Relaxed structures from a DFT study of interstitial Cu in B4C (Cm)

They can include metastable forms and reference structures, such as a clean host or a free molecule. Learned potentials proposed many of the starting structures, and made any amorphous part.

A periodic cell (B96C24Cu, charge +1), relaxed in r2SCAN with forces of up to 0.16 eV/Å left:
121
Lattice="-4.8622 0 8.8409 -8.7521 -5.594 -0.0004 8.7521 -5.594 0.0004" pbc="T T T"
Cu -0.734 -2.797 0.425
B 0.85 -9.754 0.516
B 0.852 -7.051 0.516
B -3.518 -6.964 0.52
B 5.183 -6.96 0.523
B -3.566 -4.25 0.52
B 0.923 -4.208 0.498
B 5.236 -4.247 0.519
B 0.928 -1.41 0.498
B -2.013 -9.303 1.341
B -2.013 -7.505 1.339
B 2.348 -6.514 1.345
B -6.403 -4.7 1.343
B 2.382 -4.717 1.347
B -0.592 -10.284 1.421
B -4.958 -7.494 1.421
B 3.748 -7.496 1.433
B -6.369 -6.497 1.35
B -0.593 -6.519 1.422
B -0.588 -4.722 1.438
B -2.113 -3.767 1.427
B -5.002 -3.712 1.434
B 3.793 -3.714 1.423
B -2.116 -1.848 1.429
B -0.586 -0.888 1.44
B 0.918 -9.774 2.267
B -3.451 -6.982 2.267
B 0.918 -7.03 2.265
B 5.238 -6.964 2.295
B -3.511 -4.243 2.293
B 0.941 -4.187 2.271
B 5.301 -4.228 2.265
B 0.943 -1.427 2.269
B -2.576 -8.402 2.785
B -6.951 -5.598 2.787
B 1.799 -5.61 2.787
B -2.635 -2.808 2.826
B -4.372 -8.403 2.895
B -8.745 -5.604 2.901
B 0.005 -5.606 2.901
B -4.42 -2.808 2.908
C 1.039 -8.401 3.09
C -3.338 -5.617 3.103
C 5.41 -5.591 3.106
C 1.05 -2.807 3.09
B -0.302 -8.401 3.573
B -4.675 -5.626 3.588
B 4.073 -5.584 3.59
B -0.287 -2.808 3.595
C -1.638 -8.402 4.079
C -6.016 -5.605 4.077
C 2.732 -5.606 4.08
C -1.637 -2.809 4.074
C -5.097 -8.402 4.386
B 1.908 -8.404 4.409
C -9.475 -5.603 4.383
B -2.452 -5.607 4.411
C -0.72 -5.608 4.384
B 6.298 -5.608 4.413
C -5.126 -2.809 4.382
B 1.925 -2.809 4.412
B -1.584 -9.763 4.936
B -5.96 -6.966 4.939
B -1.582 -7.044 4.936
B 2.781 -6.966 4.931
B -5.964 -4.248 4.928
B -1.576 -4.173 4.934
B 2.792 -4.245 4.939
B -1.575 -1.446 4.933
B -8.819 -6.502 5.747
B -0.065 -4.714 5.747
B -4.453 -3.718 5.735
B -4.452 -1.906 5.732
B -3.024 -10.295 5.845
B -4.448 -9.306 5.757
B -7.401 -7.493 5.843
B -4.448 -7.503 5.756
B 1.344 -7.494 5.841
B -3.024 -6.509 5.846
B -0.074 -6.51 5.755
B -8.826 -4.706 5.752
B -3.021 -4.692 5.84
B -7.407 -3.72 5.837
B 1.351 -3.715 5.846
B -3.022 -0.923 5.843
B -1.509 -9.778 6.682
B -5.887 -6.981 6.686
B -1.508 -7.028 6.681
B 2.865 -6.974 6.672
B -5.89 -4.238 6.67
B -1.493 -4.186 6.677
B 2.865 -4.231 6.684
B -1.493 -1.431 6.676
B -4.986 -2.809 7.147
B -5.013 -8.402 7.203
B -9.382 -5.602 7.199
B -0.63 -5.608 7.2
B -6.804 -8.403 7.32
B -11.174 -5.604 7.314
B -2.423 -5.609 7.314
B -6.838 -2.805 7.289
C -1.4 -8.401 7.499
C -5.757 -5.603 7.511
C 2.996 -5.609 7.511
C -1.278 -2.808 7.478
B -2.617 -2.812 7.896
B -2.744 -8.402 7.965
B -7.105 -5.616 7.983
B 1.649 -5.593 7.983
C -3.926 -2.81 8.416
C -4.069 -8.402 8.496
C -8.441 -5.604 8.495
C 0.312 -5.606 8.496
C -7.514 -8.402 8.815
B -0.568 -8.404 8.837
C -11.894 -5.585 8.804
B -4.877 -5.628 8.823
C -3.142 -5.624 8.805
B 3.874 -5.587 8.826
C -7.637 -2.808 8.783
B -0.482 -2.809 8.833

A periodic cell (B96C24Cu, net moment 1 μB), relaxed in r2SCAN:
121
Lattice="-4.8622 0 8.8409 -8.7521 -5.594 -0.0004 8.7521 -5.594 0.0004" pbc="T T T"
B 0.915 -9.742 0.507
B 0.87 -7.03 0.521
B 5.184 -6.962 0.499
B -3.507 -6.949 0.51
B -3.503 -4.239 0.512
B 0.868 -4.158 0.521
B 5.193 -4.225 0.499
B 0.914 -1.443 0.504
B -1.967 -9.197 1.316
B -2.003 -7.452 1.344
B -6.338 -6.486 1.347
B 2.371 -6.497 1.345
B -6.335 -4.705 1.348
B 2.372 -4.695 1.342
B -2.002 -3.735 1.35
B -1.97 -1.988 1.312
B -0.462 -10.203 1.417
B -4.943 -7.464 1.429
B 3.779 -7.503 1.428
B -0.572 -6.493 1.431
B -0.571 -4.691 1.428
B -4.942 -3.724 1.434
B 3.784 -3.688 1.432
B -0.464 -0.979 1.416
Cu 6.595 -5.593 1.52
B -3.49 -9.759 2.301
B -7.757 -7.024 2.276
B -3.441 -6.951 2.265
B 0.938 -7.016 2.271
B -7.756 -4.163 2.278
B -3.439 -4.235 2.267
B 0.938 -4.17 2.271
B -3.495 -1.426 2.298
B -2.565 -8.362 2.786
B -6.9 -5.594 2.794
B 1.807 -5.593 2.789
B -2.565 -2.823 2.787
B -4.368 -8.365 2.912
B -8.69 -5.595 2.904
B 0.017 -5.593 2.9
B -4.368 -2.821 2.912
C 1.082 -8.387 3.103
C -3.301 -5.593 3.09
C 1.085 -2.8 3.104
C 5.415 -5.594 3.157
B -0.265 -8.387 3.571
B -4.648 -5.594 3.552
B 4.072 -5.592 3.609
B -0.263 -2.803 3.572
C -1.61 -8.388 4.068
C -5.974 -5.593 4.092
C 2.734 -5.593 4.088
C -1.609 -2.797 4.067
C -5.082 -8.379 4.396
B 1.944 -8.384 4.428
B -11.184 -5.594 4.447
C -9.439 -5.592 4.386
B -2.441 -5.595 4.41
C -0.707 -5.593 4.388
C -5.083 -2.803 4.398
B 1.944 -2.803 4.429
B -1.559 -9.747 4.939
B -5.94 -6.952 4.946
B -1.565 -7.028 4.935
B -5.938 -4.232 4.946
B -1.567 -4.159 4.934
B -1.555 -1.438 4.936
B 2.807 -6.949 4.958
B 2.811 -4.237 4.957
B -4.433 -9.296 5.765
B -4.434 -7.495 5.756
B -8.797 -6.496 5.757
B -3.018 -6.502 5.84
B -0.059 -6.492 5.761
B -8.797 -4.694 5.754
B -3.018 -4.682 5.836
B -0.058 -4.696 5.758
B -4.435 -3.693 5.761
B -4.433 -1.891 5.768
B -3.001 -10.278 5.858
B -7.379 -7.483 5.85
B 1.367 -7.476 5.859
B -7.379 -3.702 5.85
B 1.368 -3.708 5.861
B -3 -0.908 5.86
B -1.481 -9.765 6.683
B -5.866 -6.968 6.691
B -1.502 -7.016 6.679
B 2.88 -6.951 6.708
B -5.865 -4.217 6.692
B -1.503 -4.169 6.677
B 2.883 -4.234 6.705
B -1.479 -1.421 6.681
B -4.993 -8.394 7.207
B -9.355 -5.594 7.198
B -0.65 -5.591 7.184
B -4.994 -2.791 7.21
B -6.788 -8.392 7.318
B -11.137 -5.594 7.32
B -2.43 -5.592 7.305
B -6.79 -2.796 7.32
C -1.358 -8.395 7.504
C -5.729 -5.593 7.515
C 3.011 -5.589 7.538
C -1.358 -2.791 7.505
B -2.704 -8.375 7.962
B -7.075 -5.592 7.974
B -2.702 -2.811 7.966
B 1.703 -5.606 8.204
C -4.032 -8.379 8.491
C -8.412 -5.592 8.489
C 0.257 -5.594 8.459
C -4.03 -2.805 8.492
C -7.524 -8.38 8.799
B -0.51 -8.406 8.834
B -13.536 -5.591 8.8
C -11.833 -5.589 8.806
B -4.865 -5.595 8.836
C -3.137 -5.593 8.81
C -7.524 -2.808 8.803
B -0.509 -2.784 8.833

A periodic cell (B96C24Cu, charge +1), relaxed in HSE06:
121
Lattice="-4.8622 0 8.8409 -8.7521 -5.594 -0.0004 8.7521 -5.594 0.0004" pbc="T T T"
B -0.014 -11.165 0
B -4.372 -2.797 0.007
B 0.87 -9.738 0.525
B 0.87 -7.043 0.525
B 5.25 -6.956 0.531
B -3.461 -6.944 0.513
B -3.502 -4.232 0.532
B 0.843 -4.198 0.503
B 5.292 -4.242 0.514
B 0.843 -1.395 0.504
B -1.977 -9.286 1.347
B -1.976 -7.498 1.344
B -6.348 -6.388 1.336
B 2.406 -4.804 1.332
B -2.001 -1.899 1.348
B -0.567 -10.262 1.435
B 3.813 -7.489 1.441
B -4.85 -7.413 1.425
B -0.568 -6.515 1.436
B 2.375 -6.541 1.358
B -6.376 -4.651 1.355
B -0.585 -4.7 1.435
B 3.902 -3.77 1.427
B -4.941 -3.693 1.443
B -2.002 -3.698 1.351
B -0.587 -0.888 1.438
Cu 2.182 -2.798 1.525
B 0.938 -9.746 2.28
B -7.863 -6.954 2.312
B -3.394 -6.958 2.286
B 0.936 -7.034 2.279
B 5.322 -6.966 2.281
B -3.431 -4.219 2.281
B 0.889 -4.23 2.312
B 5.357 -4.227 2.287
B -2.525 -8.389 2.799
B -6.942 -5.561 2.806
B 1.81 -5.624 2.805
B -2.563 -2.795 2.797
B -4.303 -8.388 2.92
B -8.745 -5.56 2.92
B 0.007 -5.624 2.919
B -4.351 -2.795 2.913
C 1.076 -8.389 3.112
C -3.291 -5.591 3.111
C 5.461 -5.594 3.111
C 1.042 -2.796 3.161
B -0.261 -8.391 3.606
B -4.639 -5.583 3.582
B 4.113 -5.602 3.583
B -0.308 -2.796 3.595
C -1.602 -8.39 4.1
C -5.984 -5.588 4.083
C 2.767 -5.596 4.083
C -1.638 -2.796 4.101
C -5.071 -8.39 4.399
B -11.182 -5.594 4.434
C -9.461 -5.585 4.407
B -2.429 -5.593 4.434
C -0.708 -5.601 4.407
B -6.804 -2.797 4.429
C -5.079 -2.796 4.401
B -6.807 -8.391 4.456
B -5.931 -6.951 4.947
B 2.82 -4.235 4.948
B -1.561 -9.751 4.957
B -1.561 -7.03 4.957
B 2.818 -6.956 4.95
B -5.935 -4.23 4.95
B -1.561 -4.161 4.957
B -1.561 -1.432 4.956
B -4.425 -9.293 5.764
B -4.423 -7.493 5.761
B -8.804 -6.494 5.77
B -0.054 -6.495 5.771
B -8.805 -4.696 5.768
B -0.049 -4.698 5.768
B -4.431 -3.697 5.767
B -4.429 -1.9 5.764
B -3 -10.276 5.861
B -7.373 -7.478 5.866
B 1.374 -7.479 5.86
B -3.001 -6.501 5.863
B -3.002 -4.684 5.865
B -7.38 -3.703 5.862
B 1.378 -3.703 5.87
B -3.004 -0.904 5.868
B -1.483 -9.762 6.701
B -5.854 -6.968 6.692
B -1.485 -7.018 6.701
B 2.891 -6.965 6.695
B -5.863 -4.219 6.696
B -1.482 -4.174 6.701
B 2.896 -4.217 6.693
B -1.483 -1.418 6.701
B -4.979 -8.39 7.207
B -9.361 -5.59 7.219
B -0.609 -5.596 7.219
B -5.001 -2.795 7.203
B -6.762 -8.389 7.329
B -11.157 -5.584 7.331
B -2.405 -5.601 7.332
B -6.785 -2.795 7.333
C -1.347 -8.39 7.526
C -5.723 -5.598 7.514
C 3.03 -5.587 7.515
C -1.328 -2.796 7.526
B -2.7 -2.796 7.913
B -2.695 -8.39 7.987
B -7.071 -5.579 7.973
B 1.681 -5.608 7.974
C -4.036 -8.39 8.498
C -8.403 -5.583 8.501
C 0.35 -5.602 8.501
C -4.037 -2.795 8.479
B -9.183 -8.392 8.829
C -7.478 -8.39 8.815
C -11.892 -5.574 8.816
B -4.876 -5.617 8.84
C -3.14 -5.614 8.816
C -7.51 -2.797 8.825

A periodic cell (B96C24Cu, net moment 1 μB), relaxed in HSE06:
121
Lattice="-4.8622 0 8.8409 -8.7521 -5.594 -0.0004 8.7521 -5.594 0.0004" pbc="T T T"
B 0.87 -9.746 0.509
B 0.871 -7.036 0.513
B 5.245 -6.957 0.52
B -3.458 -6.947 0.505
B -3.508 -4.232 0.521
B 0.81 -4.168 0.499
B 5.291 -4.239 0.504
B 0.818 -1.426 0.499
B -1.964 -9.283 1.345
B -1.96 -7.505 1.345
B 2.37 -6.534 1.348
B -6.347 -6.398 1.315
B 2.403 -4.789 1.31
B -6.381 -4.656 1.341
B -2.009 -3.7 1.343
B -2.006 -1.9 1.339
B -0.565 -10.26 1.43
B 3.807 -7.487 1.429
B -4.833 -7.404 1.416
B -0.566 -6.521 1.436
B -0.595 -4.706 1.429
B 3.915 -3.777 1.416
B -4.948 -3.695 1.432
B -0.592 -0.889 1.433
Cu 2.223 -2.796 1.533
B -3.38 -9.821 2.275
B 0.937 -9.747 2.264
B -7.867 -6.961 2.302
B -3.377 -6.96 2.277
B 0.936 -7.032 2.267
B 5.317 -6.967 2.27
B -3.438 -4.219 2.271
B 0.882 -4.223 2.3
B -2.522 -8.391 2.792
B -6.939 -5.564 2.785
B 1.813 -5.621 2.786
B -2.569 -2.796 2.788
B -4.313 -8.39 2.903
B -8.742 -5.566 2.913
B 0.009 -5.617 2.913
B -4.359 -2.795 2.902
C 1.078 -8.39 3.09
C -3.29 -5.59 3.102
C 5.464 -5.596 3.103
C 1.035 -2.796 3.159
B -0.272 -8.392 3.548
B -4.64 -5.59 3.569
B 4.114 -5.6 3.571
B -0.31 -2.795 3.609
C -1.598 -8.39 4.092
C -5.986 -5.591 4.068
C 2.767 -5.595 4.068
C -1.647 -2.796 4.09
B -6.809 -8.39 4.448
C -5.069 -8.39 4.388
B 1.936 -8.392 4.412
C -9.462 -5.583 4.398
B -2.432 -5.588 4.43
C -0.711 -5.601 4.4
C -5.087 -2.798 4.39
B -2.432 -0.005 4.43
B -1.563 -9.751 4.945
B -5.934 -6.952 4.937
B -1.563 -7.029 4.947
B 2.811 -6.958 4.934
B -5.942 -4.23 4.936
B 2.818 -4.234 4.936
B -1.569 -4.155 4.958
B -1.568 -1.438 4.957
B -4.426 -9.293 5.755
B -4.424 -7.494 5.751
B 1.36 -7.478 5.838
B -8.814 -6.499 5.763
B -0.063 -6.491 5.76
B -8.813 -4.7 5.754
B -0.06 -4.691 5.766
B -7.394 -3.703 5.841
B -4.439 -3.695 5.76
B -4.436 -1.901 5.756
B -3.002 -10.279 5.851
B -7.376 -7.479 5.858
B -3.004 -6.498 5.852
B -3.008 -4.679 5.86
B 1.376 -3.703 5.861
B -3.009 -0.908 5.862
B -1.488 -9.765 6.69
B -5.855 -6.968 6.682
B -1.49 -7.013 6.691
B 2.875 -6.966 6.677
B -5.878 -4.218 6.679
B -1.495 -4.155 6.708
B 2.896 -4.217 6.681
B -1.494 -1.436 6.704
B -4.979 -8.391 7.197
B -9.368 -5.596 7.205
B -0.617 -5.589 7.209
B -5.024 -2.794 7.186
B -6.76 -8.389 7.321
B -11.163 -5.593 7.318
B -2.412 -5.592 7.322
B -6.804 -2.794 7.307
C -1.35 -8.389 7.514
C -5.731 -5.597 7.503
C 3.022 -5.588 7.504
C -1.361 -2.791 7.535
B -2.699 -8.389 7.972
B -7.079 -5.577 7.958
B 1.675 -5.609 7.963
B -2.668 -2.81 8.206
C -4.037 -8.39 8.489
C -8.408 -5.583 8.49
C 0.345 -5.603 8.492
C -4.116 -2.798 8.46
B -9.16 -8.389 8.802
C -7.46 -8.388 8.809
B -0.488 -8.392 8.838
C -11.902 -5.583 8.801
B -4.885 -5.609 8.836
C -3.151 -5.608 8.806
B 3.869 -5.581 8.835
C -7.516 -2.798 8.812

A periodic cell (B96C24Cu, charge -1), relaxed in HSE06:
121
Lattice="-4.8622 0 8.8409 -8.7521 -5.594 -0.0004 8.7521 -5.594 0.0004" pbc="T T T"
B 4.369 -8.357 0.01
Cu -0.989 -8.751 0.091
B 0.919 -9.77 0.523
B 0.891 -6.983 0.506
B 5.243 -6.959 0.529
B -3.626 -6.788 0.541
B -3.51 -4.161 0.509
B 0.86 -4.164 0.484
B 0.887 -1.441 0.505
B 5.258 -4.326 0.586
B -2.017 -7.456 1.318
B -6.362 -6.505 1.329
B 2.384 -6.476 1.333
B -6.348 -4.695 1.335
B 2.379 -4.683 1.292
B -2.002 -3.681 1.335
B -1.997 -1.891 1.341
B -4.945 -7.5 1.422
B 3.806 -7.464 1.445
B -0.576 -4.669 1.409
B -4.944 -3.673 1.439
B 3.832 -3.718 1.385
B -0.552 -0.92 1.426
B -0.546 -10.339 1.503
B -2.076 -9.514 1.504
B -0.574 -6.47 1.452
B 0.951 -4.162 2.229
B -3.441 -6.962 2.261
B 0.952 -6.998 2.256
B 5.321 -6.971 2.281
B 5.246 -4.271 2.325
B -7.775 -4.175 2.275
B -3.429 -4.201 2.263
B 0.961 -1.423 2.253
B -2.559 -8.417 2.765
B -6.904 -5.592 2.771
B 1.827 -5.573 2.764
B -2.553 -2.788 2.789
B -4.345 -8.398 2.878
B -8.689 -5.607 2.92
B 0.039 -5.566 2.888
B -4.353 -2.787 2.914
C 1.082 -8.38 3.085
C -3.274 -5.582 3.086
C 5.443 -5.644 3.149
C 1.089 -2.799 3.053
B -4.617 -5.554 3.537
B -0.253 -2.791 3.546
B -0.268 -8.377 3.555
B 4.103 -5.587 3.592
C -5.955 -5.553 4.04
C -1.606 -8.373 4.063
C 2.751 -5.582 4.064
C -1.587 -2.779 4.072
C -5.06 -8.388 4.336
B -6.779 -8.375 4.352
B 1.946 -8.376 4.423
B -11.162 -5.598 4.426
C -9.436 -5.584 4.397
B -2.409 -5.573 4.401
C -0.685 -5.572 4.382
C -5.081 -2.783 4.406
B -5.881 -6.932 4.85
B -1.546 -9.741 4.928
B -1.538 -7.007 4.92
B 2.811 -6.936 4.948
B 2.822 -4.221 4.909
B -1.546 -4.139 4.935
B -5.941 -4.22 4.952
B -1.534 -1.428 4.951
B -4.412 -9.296 5.713
B -4.381 -7.474 5.665
B -7.326 -7.427 5.719
B -0.04 -4.677 5.749
B -2.985 -10.276 5.834
B -8.778 -6.466 5.756
B -2.977 -6.48 5.813
B -0.04 -6.475 5.752
B -8.794 -4.678 5.756
B -2.997 -4.665 5.836
B -4.448 -3.695 5.776
B 1.385 -3.666 5.798
B -4.435 -1.885 5.769
B 1.378 -7.464 5.851
B -7.381 -3.684 5.854
B -2.986 -0.904 5.859
B -5.772 -6.903 6.559
B -1.476 -9.752 6.676
B -10.215 -7.004 6.696
B -1.478 -6.997 6.664
B 2.871 -6.94 6.707
B -5.907 -4.235 6.724
B -1.476 -4.152 6.683
B 2.895 -4.196 6.654
B -6.774 -8.26 7.131
B -4.926 -8.34 7.083
B -9.352 -5.56 7.227
B -0.615 -5.587 7.201
B -4.996 -2.788 7.207
B -11.145 -5.585 7.308
B -2.408 -5.577 7.297
B -6.79 -2.782 7.33
C -1.318 -8.37 7.493
C -5.851 -5.628 7.505
C 2.961 -5.559 7.542
C -1.319 -2.786 7.523
B -2.656 -8.375 7.952
B -2.66 -2.791 8.007
B -7.219 -6.108 8.072
B 1.631 -5.413 8.159
C -7.466 -7.653 8.45
C -3.977 -8.351 8.467
C 0.266 -5.647 8.508
C -8.489 -5.457 8.547
C -4.02 -2.794 8.479
B -9.065 -8.367 8.779
C -11.878 -5.591 8.799
B -4.923 -5.597 8.8
C -3.149 -5.584 8.785
C -7.509 -2.776 8.823
B -4.851 -0.012 8.829

A periodic cell (B96C24Cu, charge +3), relaxed in HSE06:
121
Lattice="-4.8622 0 8.8409 -8.7521 -5.594 -0.0004 8.7521 -5.594 0.0004" pbc="T T T"
B 0.876 -9.763 0.513
B -3.502 -6.97 0.512
B 0.88 -7.045 0.512
B 5.201 -6.95 0.52
B -3.55 -4.258 0.515
B 0.896 -4.176 0.507
B 5.252 -4.242 0.513
B 0.9 -1.441 0.506
B -1.995 -9.303 1.333
B -1.995 -7.506 1.329
B -6.356 -6.505 1.337
B 2.378 -6.508 1.341
B -6.375 -4.704 1.338
B 2.393 -4.706 1.337
B -2.05 -3.769 1.294
B -2.05 -1.847 1.297
B -0.566 -10.279 1.426
B -4.94 -7.494 1.419
B 3.792 -7.493 1.436
B -0.566 -6.524 1.428
B -0.572 -4.732 1.401
B -4.96 -3.714 1.435
B 3.812 -3.716 1.423
B -0.567 -0.887 1.403
B 0.95 -9.765 2.265
B -7.753 -7.012 2.293
B -3.427 -6.981 2.257
B 0.95 -7.038 2.264
B 5.3 -6.97 2.279
B -3.452 -4.24 2.275
B 0.994 -4.195 2.299
B 5.326 -4.228 2.258
Cu -0.636 -2.813 2.409
B -2.549 -8.402 2.777
B -6.925 -5.582 2.793
B 1.825 -5.626 2.793
B -4.338 -8.401 2.886
B -8.717 -5.582 2.899
B 0.033 -5.628 2.902
B -4.385 -2.81 2.919
B -2.608 -2.807 2.866
C 1.084 -8.402 3.089
C -3.301 -5.614 3.085
C 5.45 -5.596 3.088
C 1.074 -2.801 3.135
B -0.263 -8.402 3.559
B -4.646 -5.603 3.558
B 4.104 -5.605 3.559
C -1.605 -8.402 4.069
C -5.983 -5.596 4.079
C 2.766 -5.613 4.079
C -1.567 -2.814 4.145
B -6.743 -8.403 4.406
C -5.042 -8.4 4.386
C -9.463 -5.579 4.372
B -2.443 -5.625 4.401
C -0.712 -5.626 4.374
B 6.311 -5.589 4.4
B -6.81 -2.809 4.414
C -5.088 -2.807 4.402
B 0.127 -2.775 4.642
B -1.561 -9.756 4.93
B -1.558 -7.048 4.929
B 2.816 -6.972 4.945
B -5.92 -6.946 4.928
B 2.827 -4.267 4.928
B -5.934 -4.239 4.943
B -1.568 -4.204 4.934
B -1.566 -1.42 4.933
B -4.435 -9.311 5.749
B -4.432 -7.499 5.75
B -8.847 -6.509 5.715
B -0.041 -6.512 5.746
B -8.793 -4.702 5.742
B -0.095 -4.709 5.716
B -3.002 -10.293 5.84
B -7.372 -7.506 5.821
B 1.376 -7.496 5.845
B -3.001 -6.513 5.844
B -3.017 -4.698 5.844
B -7.376 -3.714 5.845
B -4.434 -3.709 5.765
B 1.373 -3.702 5.822
B -4.435 -1.912 5.764
B -3.014 -0.922 5.845
B -1.476 -9.778 6.685
B -5.856 -6.964 6.693
B -1.472 -7.026 6.682
B 2.885 -6.983 6.692
B -5.866 -4.227 6.69
B -1.499 -4.187 6.694
B 2.891 -4.244 6.692
B -1.502 -1.43 6.693
B -5.009 -8.401 7.208
B -9.358 -5.615 7.207
B -0.603 -5.597 7.203
B -4.988 -2.808 7.213
B -6.798 -8.402 7.328
B -11.156 -5.607 7.319
B -2.405 -5.604 7.317
B -6.788 -2.809 7.323
C -1.354 -8.397 7.507
C -5.734 -5.605 7.51
C 3.018 -5.604 7.509
C -1.346 -2.808 7.494
B -2.705 -8.404 7.982
B -7.073 -5.585 8.008
B 1.679 -5.623 8.006
B -2.693 -2.809 7.976
C -4.052 -8.405 8.484
C -8.422 -5.608 8.493
C 0.33 -5.602 8.494
C -4.029 -2.808 8.499
C -7.516 -8.402 8.807
C -11.875 -5.605 8.809
B -4.845 -5.61 8.819
C -3.123 -5.603 8.809
B -9.249 -2.807 8.835
C -7.525 -2.809 8.812
B -0.488 -2.81 8.829
B -4.846 -0.011 8.818

A periodic cell (B96C24Cu, charge +2, net moment 1 μB), relaxed in HSE06:
121
Lattice="-4.8622 0 8.8409 -8.7521 -5.594 -0.0004 8.7521 -5.594 0.0004" pbc="T T T"
B 0.877 -9.759 0.515
B -3.504 -6.971 0.513
B 0.877 -7.048 0.516
B 5.206 -6.953 0.519
B -3.548 -4.258 0.518
B 0.898 -4.181 0.512
B 5.247 -4.241 0.514
B 0.899 -1.436 0.513
B -1.998 -9.302 1.327
B -1.995 -7.508 1.324
B -6.359 -6.499 1.34
B 2.377 -6.516 1.342
B -6.374 -4.699 1.339
B 2.395 -4.716 1.338
B -2.057 -3.764 1.29
B -2.055 -1.857 1.29
B -0.565 -10.272 1.424
B -4.941 -7.491 1.426
B 3.796 -7.495 1.439
B -0.567 -6.528 1.427
B -0.568 -4.74 1.404
B -4.959 -3.711 1.441
B 3.809 -3.714 1.429
B -0.568 -0.873 1.408
B 0.95 -9.764 2.267
B -7.753 -7.006 2.295
B -3.423 -6.98 2.258
B 0.947 -7.038 2.267
B 5.306 -6.974 2.282
B -3.448 -4.236 2.281
B 0.998 -4.202 2.297
B 5.326 -4.228 2.259
Cu -0.623 -2.809 2.337
B -2.545 -8.402 2.776
B -6.924 -5.581 2.793
B 1.828 -5.628 2.793
B -4.331 -8.4 2.892
B -8.72 -5.58 2.901
B 0.031 -5.627 2.902
B -4.367 -2.807 2.924
B -2.587 -2.808 2.857
C 1.082 -8.401 3.095
C -3.298 -5.614 3.089
C 5.453 -5.596 3.09
C 1.112 -2.805 3.14
B -0.264 -8.402 3.569
B -4.643 -5.603 3.56
B 4.107 -5.607 3.559
C -1.607 -8.402 4.072
C -5.98 -5.595 4.08
C 2.771 -5.615 4.08
C -1.534 -2.809 4.165
B -6.715 -8.404 4.391
C -5.026 -8.402 4.395
C -9.466 -5.585 4.381
B -2.444 -5.618 4.413
C -0.714 -5.625 4.382
B 6.308 -5.595 4.413
B -6.808 -2.809 4.418
C -5.085 -2.809 4.405
B 0.093 -2.791 4.417
B -1.563 -9.758 4.935
B -5.917 -6.95 4.93
B -1.563 -7.047 4.935
B 2.817 -6.973 4.946
B 2.833 -4.263 4.931
B -5.935 -4.239 4.947
B -1.583 -4.194 4.95
B -1.587 -1.426 4.951
B -8.843 -6.495 5.718
B -8.798 -4.699 5.749
B -0.087 -4.724 5.718
B -4.433 -9.311 5.758
B -7.387 -7.508 5.803
B -4.431 -7.5 5.757
B 1.374 -7.495 5.846
B -0.049 -6.517 5.753
B -7.379 -3.712 5.848
B -4.435 -3.71 5.771
B 1.364 -3.702 5.808
B -4.434 -1.912 5.768
B -3.002 -10.288 5.852
B -3.004 -6.514 5.855
B -3.017 -4.703 5.855
B -3.018 -0.911 5.858
B -1.479 -9.775 6.687
B -5.867 -6.969 6.688
B -1.48 -7.029 6.687
B 2.884 -6.981 6.694
B -5.869 -4.228 6.694
B -1.494 -4.189 6.694
B 2.883 -4.241 6.688
B -1.498 -1.426 6.694
B -5.013 -8.402 7.207
B -9.356 -5.609 7.204
B -0.602 -5.602 7.202
B -4.989 -2.808 7.217
B -6.807 -8.402 7.313
B -11.152 -5.601 7.323
B -2.401 -5.606 7.322
B -6.792 -2.807 7.321
C -1.361 -8.4 7.513
C -5.736 -5.608 7.512
C 3.016 -5.602 7.511
C -1.348 -2.808 7.499
B -2.713 -8.403 7.979
B -7.075 -5.59 8.01
B 1.677 -5.62 8.01
B -2.695 -2.808 7.974
C -4.056 -8.402 8.486
C -8.424 -5.607 8.495
C 0.329 -5.602 8.496
C -4.029 -2.808 8.503
C -7.52 -8.403 8.801
C -11.874 -5.599 8.812
B -4.848 -5.614 8.823
C -3.121 -5.612 8.812
B -9.253 -2.808 8.838
C -7.536 -2.81 8.804
B -0.492 -2.809 8.834
B -4.848 -0.005 8.823
